Relaxed surfaces of Sr4Ta2O9 (P-3c1)

Miller indices refer to the conventional cell with roughly a = 5.9 Å, c = 15.4 Å. A slab's termination, or an adsorbate's site, needn't be the most stable one. Unless it was free, the lattice is the bulk crystal's, which may come from another functional.

A (0001) slab (18 O, 8 Sr and 4 Ta atoms), relaxed in r2SCAN+rVV10:
30
Lattice="5.8895 0 0 -2.9448 5.1005 0 0 0 29.6038" pbc="T T F"
Sr 0 3.4 7.853
O 1.677 0.007 8.704
O 5.045 1.449 8.704
O 2.112 3.645 8.704
Ta 0 0 9.642
Sr 2.945 1.7 9.985
O 4.411 0.142 11.109
O 0.862 1.21 11.109
O 3.561 3.749 11.109
Sr 0 3.4 11.796
Ta 0 0 12.661
O -0.566 1.619 13.482
O 1.825 3.801 13.482
O -1.26 4.781 13.482
Sr 2.945 1.7 14.267
Sr 0 3.4 15.336
O 4.204 0.32 16.122
O 1.12 1.3 16.122
O 3.51 3.481 16.122
Ta 0 0 16.943
Sr 2.945 1.7 17.808
O -0.617 1.351 18.494
O 2.083 3.891 18.494
O -1.466 4.959 18.494
Sr 0 3.4 19.618
Ta 0 0 19.962
O 0.833 1.456 20.899
O -2.1 3.652 20.899
O 1.268 5.094 20.899
Sr 2.945 1.7 21.751

A (0001) slab (36 O, 16 Sr and 8 Ta atoms), relaxed in r2SCAN+rVV10 with the first 32 atoms held:
60
Lattice="5.8895 0 0 -2.9448 5.1005 0 0 0 44.6751" pbc="T T F"
Sr 2.945 1.7 14.368
Sr 0 3.4 15.236
O 4.187 0.229 16.182
O 1.05 1.359 16.182
O 3.597 3.512 16.182
Ta 0 0 17.036
Sr 2.945 1.7 17.807
O 1.461 0 18.57
O -0.731 1.266 18.57
O 2.214 3.835 18.57
Sr 0 3.4 19.333
Ta 0 0 20.103
O 0.652 1.589 20.957
O -1.895 3.741 20.957
O 1.242 4.871 20.957
Sr 2.945 1.7 21.904
Sr 0 3.4 22.771
O 1.702 0.229 23.718
O 4.84 1.359 23.718
O 2.292 3.512 23.718
Ta 0 0 24.572
Sr 2.945 1.7 25.342
O 4.428 0 26.105
O 0.731 1.266 26.105
O -2.214 3.835 26.105
Sr 0 3.4 26.868
Ta 0 0 27.639
O -0.652 1.589 28.493
O 1.895 3.741 28.493
O -1.242 4.871 28.493
Sr 2.945 1.7 29.439
Sr 0 3.4 30.307
Sr 0 3.4 7.844
O 1.68 0.02 8.683
O 5.033 1.445 8.683
O 2.122 3.636 8.683
Ta 0 0 9.612
Sr 2.945 1.7 9.994
O 4.412 0.118 11.084
O 0.841 1.22 11.084
O 3.581 3.762 11.084
Sr 0 3.4 11.777
Ta 0 0 12.632
O -0.607 1.607 13.457
O 1.857 3.772 13.457
O -1.25 4.823 13.457
O 4.195 0.278 31.218
O 1.088 1.329 31.218
O 3.552 3.494 31.218
Ta 0 0 32.043
Sr 2.945 1.7 32.898
O -0.636 1.339 33.591
O 2.104 3.88 33.591
O -1.467 4.982 33.591
Sr 0 3.4 34.681
Ta 0 0 35.063
O 0.823 1.465 35.992
O -2.088 3.655 35.992
O 1.265 5.081 35.992
Sr 2.945 1.7 36.831

A (10-10) slab (54 O, 24 Sr and 12 Ta atoms), relaxed in r2SCAN+rVV10 with the first 30 atoms held:
90
Lattice="5.8895 0 0 0 15.0714 0 0 0 29.0013" pbc="T T F"
Sr 2.945 3.005 12.8
Sr 2.945 7.102 12.8
Sr 2.945 10.541 12.8
Sr 2.945 14.638 12.8
O 0.652 6.155 12.912
O 5.237 13.691 12.912
O 1.05 1.38 13.141
O 4.84 8.916 13.141
O 5.159 3.768 13.235
O 0.731 11.304 13.235
O 4.187 1.38 14.271
O 1.702 8.916 14.271
Ta 0 2.234 14.501
O 1.461 3.768 14.501
Ta 0 5.301 14.501
Ta 0 9.77 14.501
O 4.428 11.304 14.501
Ta 0 12.837 14.501
O 4.187 6.155 14.73
O 1.702 13.691 14.73
O 5.159 3.768 15.766
O 0.731 11.304 15.766
O 1.05 6.155 15.86
O 4.84 13.691 15.86
O 0.652 1.38 16.09
O 5.237 8.916 16.09
Sr 2.945 0.434 16.201
Sr 2.945 4.531 16.201
Sr 2.945 7.969 16.201
Sr 2.945 12.066 16.201
Sr 0.003 6.914 7.709
Sr 5.886 14.45 7.709
O 2.482 3.182 8.032
O 3.408 10.718 8.032
O 4.28 1.07 8.131
O 1.61 8.605 8.131
Sr 0.023 3.176 8.16
O 4.28 5.266 8.227
Sr 5.866 10.712 8.16
O 1.61 12.802 8.227
O 1.241 0.852 8.989
O 1.258 5.489 9.023
O 4.649 8.388 8.989
O 4.631 13.025 9.023
Ta 2.936 1.691 9.295
Ta 2.954 9.227 9.295
Ta 2.932 4.659 9.401
Ta 2.957 12.195 9.401
O 4.359 3.144 9.958
O 1.531 10.68 9.958
O 1.697 3.153 10.455
O 4.192 10.689 10.455
O 3.417 0.955 10.987
O 2.472 8.491 10.987
Sr 5.84 1.292 11.069
Sr 5.827 4.845 11.112
O 3.395 5.421 11.075
Sr 0.049 8.828 11.069
Sr 0.062 12.381 11.112
O 2.495 12.957 11.075
O 3.395 2.114 17.926
Sr 5.827 2.691 17.89
Sr 5.84 6.243 17.933
O 2.495 9.65 17.926
Sr 0.062 10.226 17.89
Sr 0.049 13.779 17.933
O 3.417 6.58 18.015
O 2.472 14.116 18.015
O 1.697 4.383 18.546
O 4.192 11.919 18.546
O 4.359 4.392 19.043
O 1.531 11.928 19.043
Ta 2.932 2.876 19.601
Ta 2.957 10.412 19.601
Ta 2.936 5.845 19.707
Ta 2.954 13.38 19.707
O 1.258 2.046 19.978
O 1.241 6.683 20.012
O 4.631 9.582 19.978
O 4.649 14.219 20.012
O 4.28 2.27 20.774
Sr 0.023 4.36 20.842
O 1.61 9.805 20.774
Sr 5.866 11.895 20.842
O 4.28 6.466 20.87
O 1.61 14.002 20.87
O 2.482 4.354 20.97
O 3.408 11.889 20.97
Sr 0.003 0.621 21.292
Sr 5.886 8.157 21.292

A (10-13) slab (54 O, 24 Sr and 12 Ta atoms), relaxed in r2SCAN+rVV10 with the first 35 atoms held:
90
Lattice="5.8895 0 0 2.9448 21.4774 0 0 0 27.8681" pbc="T T F"
O 4.428 7.932 12.144
O 7.132 15.342 12.072
Sr 2.945 19.812 12.091
O 1.242 0.522 12.217
Sr 5.89 17.53 12.197
O 5.237 10.739 12.73
Sr 5.89 13.303 12.752
Ta 2.945 15.778 12.842
O 6.62 7.03 13.033
O 8.104 17.755 13.046
O 6.939 21.194 13.01
O 1.895 3.591 13.069
Ta 5.89 9.008 13.237
Sr 2.945 11.483 13.327
O 3.597 14.047 13.348
O 4.647 2.786 13.862
Sr 2.945 7.256 13.881
O 4.406 16.854 13.934
Sr 5.89 4.974 13.987
O 1.702 9.444 14.006
Sr 5.89 0.747 14.541
O 3.597 19.661 14.52
Ta 2.945 3.222 14.631
O 3.675 5.2 14.836
O 4.84 8.639 14.799
O 2.214 15.952 14.822
O 6.939 12.513 14.858
Ta 2.945 17.93 15.026
O 2.292 1.491 15.138
Sr 5.89 20.405 15.116
O 1.483 4.298 15.724
O 4.187 11.708 15.651
Sr 5.89 16.178 15.671
Sr 2.945 13.896 15.777
O 7.132 18.366 15.796
O 7.09 19.398 7.875
Sr 2.946 20.905 8.43
O 4.21 18.888 8.565
O 2.237 14.114 8.918
O 3.216 11.007 9.186
Sr 2.808 17.163 9.158
Ta 5.896 19.423 9.296
O 5.111 21.294 9.431
O 5.128 7.461 9.534
O 6.449 17.517 9.796
Ta 2.965 12.702 9.894
Sr 5.983 15.12 9.939
Sr 3.016 8.352 10.15
Sr 5.786 10.7 10.293
O 7.421 20.549 10.295
O 1.819 6.316 10.45
O 4.714 13.043 10.477
O 3.584 1.86 10.94
Sr 3.022 4.337 11.118
Ta 5.985 6.85 11.065
O 1.736 12.289 11.228
O 3.934 16.088 11.175
O 6.794 8.879 11.276
O 5.258 19.589 11.305
Ta 2.956 0.115 11.438
O 5.297 5.055 11.408
Sr 5.814 2.441 11.757
Sr 2.873 9.804 16.247
O 2.371 7.222 16.328
O 7.686 21.426 16.421
Ta 5.879 12.095 16.52
O 5.263 14.106 16.457
O 3.723 3.402 16.627
O 3.974 17.531 16.553
Ta 2.993 5.377 16.841
Sr 5.999 7.774 16.872
O 6.497 10.303 16.919
O 4.508 20.808 17.041
O 4.703 5.881 17.479
O 7.353 13.1 17.571
Sr 2.826 1.259 17.703
Sr 5.941 3.731 17.735
Ta 8.65 21.058 18.047
O 6.482 16.101 18.072
Sr 5.56 19.065 18.219
O 1.935 5.121 18.31
O 4.931 12.39 18.292
O 0.401 1.328 18.518
Ta 5.774 14.353 18.527
Sr 2.778 16.934 18.591
O 3.245 19.324 18.858
O 6.934 20.965 18.898
O 4.034 14.924 19.062
Sr 2.836 12.936 19.495
O 6.707 14.037 20.075

A (10-12) slab (54 O, 24 Sr and 12 Ta atoms), relaxed in r2SCAN+rVV10 with the first 34 atoms held:
90
Lattice="5.8895 0 0 0 18.199 0 0 0 28.7759" pbc="T T F"
Sr 2.945 9.04 12
Sr 0 18.139 12
O 3.995 1.476 12.628
Sr 0 6.823 12.552
O 4.84 10.576 12.628
Sr 2.945 15.923 12.552
O 4.647 4.653 12.86
O 4.187 13.753 12.86
O 3.675 7.211 13.34
O 5.159 16.311 13.34
Ta 2.945 5.232 13.528
Ta 0 14.332 13.528
Sr 0 2.788 13.927
Sr 2.945 11.887 13.927
O 0.652 0.27 14.41
O 2.292 3.634 14.366
O 1.483 6.502 14.388
O 2.292 9.37 14.41
O 0.652 12.734 14.366
O 1.461 15.601 14.388
Sr 2.945 1.116 14.849
Sr 0 10.216 14.849
Ta 2.945 7.772 15.247
Ta 0 16.871 15.247
O 3.675 5.793 15.436
O 5.159 14.892 15.436
O 4.647 8.35 15.916
O 4.187 17.45 15.916
O 4.84 2.428 16.148
O 3.995 11.527 16.148
Sr 0 6.181 16.224
Sr 2.945 15.28 16.224
Sr 2.945 3.964 16.776
Sr 0 13.064 16.776
O 4.963 7.988 7.833
O 3.871 17.087 7.833
Sr 5.8 0.227 8.19
Sr 3.034 9.327 8.19
O 1.814 7.413 8.872
O 1.131 16.513 8.872
O 2.036 0.895 9.202
O 0.908 9.995 9.202
Ta 0.091 8.084 9.362
Ta 2.854 17.184 9.362
Sr 3.097 5.659 9.811
Sr 5.737 14.759 9.811
O 4.42 0.307 10.098
O 4.414 9.406 10.098
O 3.599 3.179 10.174
O 5.34 6.371 10.177
O 5.235 12.279 10.174
O 3.494 15.47 10.177
Sr 5.852 3.898 10.807
Sr 2.982 12.998 10.807
Ta 2.946 1.557 10.978
Ta 5.889 10.656 10.978
O 0.64 8.681 11.344
O 2.305 17.781 11.344
O 1.27 2.132 11.741
O 1.674 11.232 11.741
O 1.911 5.281 11.916
O 1.034 14.38 11.916
O 1.911 7.723 16.859
O 1.034 16.823 16.859
O 1.674 1.772 17.035
O 1.27 10.871 17.035
O 0.64 4.323 17.432
O 2.305 13.422 17.432
Ta 5.889 2.348 17.798
Ta 2.946 11.447 17.798
Sr 2.982 0.006 17.969
Sr 5.852 9.105 17.969
O 5.235 0.725 18.602
O 5.34 6.633 18.599
O 3.599 9.825 18.602
O 3.494 15.733 18.599
O 4.414 3.598 18.678
O 4.42 12.697 18.678
Sr 3.097 7.345 18.965
Sr 5.737 16.444 18.965
Ta 0.091 4.92 19.414
Ta 2.854 14.019 19.414
O 0.908 3.009 19.574
O 2.036 12.109 19.574
O 1.814 5.59 19.904
O 1.131 14.69 19.904
Sr 3.034 3.677 20.586
Sr 5.8 12.777 20.586
O 4.963 5.016 20.943
O 3.871 14.116 20.943

A (01-12) slab (54 O, 24 Sr and 12 Ta atoms), relaxed in r2SCAN+rVV10:
90
Lattice="5.8895 0 0 0 18.199 0 0 0 26.9876" pbc="T T F"
O 0.78 2.221 7.999
O 2.164 11.32 7.999
Sr 2.838 1.283 8.124
Sr 0.137 4.391 8.121
O 2.34 5.446 8.088
O 1.274 8.164 8.118
Sr 0.107 10.383 8.124
Sr 2.808 13.49 8.121
O 0.605 14.545 8.088
O 1.671 17.264 8.118
Ta 2.79 7.258 8.642
Ta 0.155 16.357 8.642
O 4.082 8.659 8.781
O 4.752 17.759 8.781
O 4.427 5.919 9.323
O 4.407 15.019 9.323
O 3.974 3.154 9.434
O 4.86 12.253 9.434
Sr 5.877 1.516 10.062
Ta 3.074 4.641 10.069
Sr 2.957 10.616 10.062
Ta 5.76 13.741 10.069
Sr 5.81 7.619 10.221
Sr 3.024 16.718 10.221
O 1.236 4.176 10.342
O 1.709 13.275 10.342
O 2.235 6.954 10.385
O 0.71 16.054 10.385
O 2.327 0.848 10.812
O 0.617 9.948 10.812
O 3.62 4.874 11.869
O 5.215 13.974 11.869
O 4.637 1.876 12.317
O 4.197 10.975 12.317
O 5.129 8.139 12.435
O 3.705 17.239 12.435
Sr 0.035 4.194 12.477
Sr 2.91 13.294 12.477
Ta 2.957 1.007 12.599
Sr 2.943 7.215 12.631
Ta 5.877 10.107 12.599
Sr 0.001 16.315 12.631
O 1.908 2.491 13.248
O 1.037 11.59 13.248
O 1.438 8.838 13.494
O 1.507 17.938 13.494
O 1.037 6.086 13.74
O 1.908 15.186 13.74
Sr 0.001 1.361 14.357
Ta 5.877 7.569 14.389
Sr 2.943 10.461 14.357
Ta 2.957 16.669 14.389
Sr 2.91 4.383 14.511
Sr 0.035 13.482 14.511
O 3.705 0.438 14.553
O 5.129 9.537 14.553
O 4.197 6.701 14.671
O 4.637 15.8 14.671
O 5.215 3.703 15.119
O 3.62 12.802 15.119
O 0.617 7.729 16.175
O 2.327 16.828 16.175
O 0.71 1.623 16.603
O 1.709 4.401 16.646
O 2.235 10.722 16.603
O 1.236 13.5 16.646
Sr 3.024 0.958 16.766
Sr 5.81 10.058 16.766
Ta 5.76 3.936 16.919
Sr 2.957 7.06 16.926
Ta 3.074 13.035 16.919
Sr 5.877 16.16 16.926
O 4.86 5.423 17.553
O 3.974 14.523 17.553
O 4.407 2.658 17.664
O 4.427 11.757 17.664
O 4.082 9.017 18.206
O 4.752 18.116 18.206
Ta 0.155 1.319 18.345
Ta 2.79 10.419 18.345
O 1.671 0.413 18.87
O 0.605 3.131 18.9
Sr 2.808 4.186 18.867
Sr 0.107 7.294 18.864
O 1.274 9.512 18.87
O 2.34 12.231 18.9
Sr 0.137 13.286 18.867
Sr 2.838 16.393 18.864
O 2.164 6.356 18.989
O 0.78 15.456 18.989

A (10-16) slab (90 O, 40 Sr and 20 Ta atoms), relaxed in r2SCAN+rVV10 with the first 78 atoms held:
150
Lattice="5.8895 0 0 0 34.1128 0 0 0 29.8985" pbc="T T F"
O 3.675 10.705 12.137
O 5.159 27.761 12.137
O 4.84 5.159 12.207
O 3.995 22.215 12.207
Sr 0 0.087 12.682
Sr 2.945 1.996 12.709
O 1.702 4.145 12.706
O 1.483 9.57 12.696
O 1.702 14.994 12.685
Sr 2.945 17.144 12.682
Sr 0 19.052 12.709
O 1.242 21.201 12.706
O 1.461 26.626 12.696
O 1.242 32.051 12.685
O 4.84 13.981 13.185
O 3.995 31.037 13.185
O 3.675 8.434 13.255
O 5.159 25.491 13.255
O 5.237 2.514 13.51
Sr 2.945 6.182 13.514
O 3.597 19.57 13.51
Sr 0 23.239 13.514
Ta 0 4.317 13.574
Ta 2.945 21.373 13.574
Sr 0 8.382 14.131
Ta 2.945 10.247 14.071
O 2.292 12.05 14.136
Sr 2.945 25.438 14.131
Ta 0 27.304 14.071
O 0.652 29.106 14.136
O 0.731 6.129 14.39
O 2.214 23.186 14.39
O 1.895 0.583 14.46
O 1.05 17.64 14.46
O 4.428 4.994 14.949
O 4.647 10.419 14.939
Sr 0 12.568 14.936
O 4.406 22.05 14.949
O 4.187 27.475 14.939
Sr 2.945 29.624 14.936
Sr 2.945 14.476 14.963
O 4.187 16.626 14.96
Sr 0 31.533 14.963
O 4.647 33.682 14.96
O 1.895 9.405 15.438
O 1.05 26.461 15.438
O 0.731 3.859 15.508
O 2.214 20.915 15.508
Sr 0 1.606 15.767
O 0.652 14.995 15.763
Ta 0 16.797 15.827
Sr 2.945 18.663 15.767
O 2.292 32.051 15.763
Ta 2.945 33.854 15.827
Ta 0 5.671 16.325
Ta 2.945 22.728 16.325
Sr 2.945 3.806 16.385
O 5.237 7.474 16.389
Sr 0 20.862 16.385
O 3.597 24.531 16.389
O 3.675 1.554 16.644
O 5.159 18.61 16.644
O 3.995 13.064 16.714
O 4.84 30.12 16.714
O 1.483 0.418 17.203
O 1.702 5.843 17.192
Sr 2.945 7.992 17.189
Sr 0 9.901 17.216
O 1.242 12.05 17.213
O 1.461 17.475 17.203
O 1.242 22.899 17.192
Sr 0 25.049 17.189
Sr 2.945 26.957 17.216
O 1.702 29.106 17.213
O 4.84 4.829 17.692
O 3.995 21.886 17.692
O 5.159 16.339 17.762
O 3.675 33.396 17.762
O 3.751 31.683 7.736
Sr 0.024 28.333 8.303
O 1.22 30.279 8.355
Sr 5.872 32.41 8.602
O 5.484 0.772 8.668
O 1.882 2.589 8.803
O 3.814 28.979 8.983
Ta 2.951 30.713 9.085
O 5.574 4.191 9.392
Sr 3.087 0.466 9.521
Ta 0.185 2.256 9.65
O 0.926 26.844 9.901
Sr 3.214 4.078 10.046
O 2.035 32.391 9.956
O 2.149 10.057 10.089
Sr 0.027 6.246 10.442
O 4.439 31.503 10.386
O 4.218 25.656 10.505
O 4.664 8.483 10.563
O 4.328 2.207 10.684
O 0.262 13.507 10.736
Sr 2.959 23.765 10.7
Sr 5.852 10.436 10.844
Sr 2.965 27.77 11.011
O 1.157 1.514 11.098
O 2.156 7.164 11.137
O 2.346 30.086 11.068
Ta 2.952 8.845 11.297
O 0.784 24.226 11.293
Ta 0.02 25.994 11.344
Sr 2.653 12.637 11.617
O 5.157 16.583 11.642
Sr 0.001 30.088 11.782
Ta 2.945 31.932 11.859
O 3.556 33.73 11.919
Ta 5.887 14.858 11.966
Ta 2.947 12.187 17.932
O 5.278 27.427 17.979
Ta 0 29.225 18.039
Sr 2.944 31.069 18.116
O 3.677 10.461 18.257
Sr 0.292 14.408 18.281
Ta 2.925 1.051 18.555
O 2.161 2.819 18.605
Ta 5.882 18.199 18.602
O 0.789 19.881 18.762
O 1.787 25.531 18.801
O 0.599 31.071 18.83
Sr 5.869 33.387 18.888
Sr 2.983 16.609 19.055
Sr 5.876 3.279 19.199
O 2.683 13.537 19.163
O 4.506 24.838 19.215
O 4.17 18.561 19.336
O 4.616 1.388 19.394
Sr 2.918 20.798 19.456
O 4.395 29.655 19.512
O 0.796 16.988 19.809
Sr 5.62 22.966 19.852
O 0.909 28.766 19.943
O 2.018 0.201 19.998
Ta 2.76 24.788 20.248
Sr 5.747 26.579 20.378
O 3.26 22.853 20.506
Ta 5.883 30.444 20.813
O 5.02 32.178 20.916
O 1.062 24.455 21.095
O 3.35 26.273 21.23
Sr 2.962 28.747 21.297
O 1.724 30.878 21.543
Sr 2.921 32.824 21.596
O 5.084 29.474 22.163

A (10-11) slab (54 O, 24 Sr and 12 Ta atoms), relaxed in r2SCAN+rVV10 with the first 46 atoms held:
90
Lattice="5.8895 0 0 2.9448 15.911 0 0 0 31.5844" pbc="T T F"
O 7.373 9.072 12.169
O 3.995 14.384 12.531
Sr 2.945 0.121 12.729
Sr 5.89 5.369 12.71
Ta 2.945 10.524 12.66
O 2.292 6.301 12.908
O 4.647 11.26 13.151
O 5.159 0.705 13.386
O 3.675 8.666 13.367
O 7.132 14.022 13.602
O 0.652 3.07 13.845
Sr 2.945 4.002 14.043
Sr 5.89 9.25 14.024
Ta 2.945 14.757 14.093
O 7.784 10.898 14.222
O 1.461 0.299 14.584
O 4.84 5.611 14.947
Ta 5.89 1.751 15.076
Sr 2.945 7.259 15.145
Sr 5.89 12.507 15.126
O 3.597 13.439 15.324
O 4.187 2.487 15.567
O 6.62 7.843 15.801
O 8.104 15.804 15.783
O 1.702 5.249 16.017
O 5.237 10.208 16.26
Sr 2.945 0.477 16.439
Ta 5.89 5.984 16.508
Sr 2.945 11.14 16.458
O 1.05 2.125 16.637
O 4.428 7.437 17
O 6.939 12.749 17.363
Sr 2.945 3.734 17.542
Ta 5.89 8.889 17.492
Sr 2.945 14.397 17.561
O 5.237 4.666 17.74
O 7.592 9.625 17.983
O 6.62 7.031 18.199
O 5.159 14.981 18.217
O 4.187 12.387 18.433
O 3.597 1.435 18.676
Sr 5.89 2.367 18.874
Sr 2.945 7.615 18.855
Ta 5.89 13.122 18.924
O 4.84 9.263 19.053
O 7.351 14.575 19.416
Sr 5.822 1.299 7.872
O 6.904 15.724 7.895
O 2.122 2.132 8.594
O 3.853 4.413 8.933
O 4.113 15.489 8.958
Ta 2.882 0.367 9.283
Sr 5.9 5.471 9.423
O 4.472 1.738 9.745
Ta 3.04 3.273 10.159
O 1.733 7.239 10.202
Sr 5.907 8.936 10.397
Sr 2.789 14.177 10.379
O 6.417 14.86 10.584
O 1.358 4.085 10.715
O 2.306 1.497 11.028
O 3.69 9.47 10.979
O 4.664 6.915 11.097
O 2.25 11.852 11.455
Sr 5.96 2.1 11.579
Ta 2.923 7.625 11.625
O 4.088 3.749 11.738
Sr 5.922 12.81 11.829
O 1.802 3.987 19.846
Sr 2.912 10.837 19.755
Ta 2.967 0.111 19.96
Sr 5.819 5.636 20.006
O 6.584 11.795 20.13
O 1.226 0.821 20.488
O 3.584 6.239 20.557
O 5.145 14.177 20.605
O 4.531 3.651 20.87
O 2.418 8.787 21
Sr 6.046 9.47 21.206
Sr 2.927 14.711 21.188
O 4.156 0.497 21.383
Ta 2.85 4.463 21.425
O 1.417 5.998 21.84
Sr 5.879 2.265 22.161
Ta 3.008 7.369 22.301
O 4.721 8.158 22.627
O 2.036 3.323 22.652
O 3.767 5.604 22.99
Sr 5.957 6.437 23.713
O 1.93 7.923 23.689
